Relaxed crystal structures

CdAlBiTe (Pca21), relaxed in r2SCAN:
{"group": "Pca2_1", "cell": {"a": 7.881, "b": 9.103, "c": 7.477}, "sites": [["Cd", "4a", 0.0833, 0.6426, 0.998], ["Al", "4a", 0.078, 0.1189, -0.0231], ["Bi", "4a", 0.0975, 0.1166, 0.3447], ["Te", "4a", 0.0705, 0.6298, 0.381]]}

ZnAlSbTe (R3m), relaxed in PBEsol:
{"group": "R3m", "cell": {"a": 4.325, "c": 21.164}, "sites": [["Zn", "3a", 0, 0, 0], ["Al", "3a", 0, 0, 0.4972], ["Sb", "3a", 0, 0, 0.1229], ["Te", "3a", 0, 0, 0.6231]]}

ZnAlSbTe (Pca21), relaxed in PBEsol:
{"group": "Pca2_1", "cell": {"a": 7.464, "b": 8.616, "c": 7.094}, "sites": [["Zn", "4a", 0.083, 0.6329, 0], ["Al", "4a", 0.0812, 0.1218, 0.9904], ["Sb", "4a", 0.0852, 0.1288, 0.3644], ["Te", "4a", 0.083, 0.62, 0.374]]}
